Relaxed surfaces of Hf3OsReHg2 (Cmcm)

Miller indices refer to the conventional cell with roughly a = 4.6 Å, b = 25.8 Å, c = 4.6 Å. A slab's termination, or an adsorbate's site, needn't be the most stable one. Unless it was free, the lattice is the bulk crystal's, which may come from another functional.

A (010) slab (6 Hf, 4 Hg, 2 Os and 2 Re atoms), relaxed in r2SCAN:
14
Lattice="4.572 0 0 0 4.5741 0 0 0 25.7428" pbc="T T F"
Hg 3.429 0 7.583
Hg 1.143 2.287 7.576
Hf 1.143 0 9.632
Hf 3.429 2.287 9.632
Re 3.429 0 11.183
Os 1.143 2.287 11.197
Hf 1.143 0 12.871
Hf 3.429 2.287 12.871
Os 3.429 0 14.546
Re 1.143 2.287 14.559
Hf 1.143 0 16.111
Hf 3.429 2.287 16.111
Hg 3.429 0 18.167
Hg 1.143 2.287 18.16
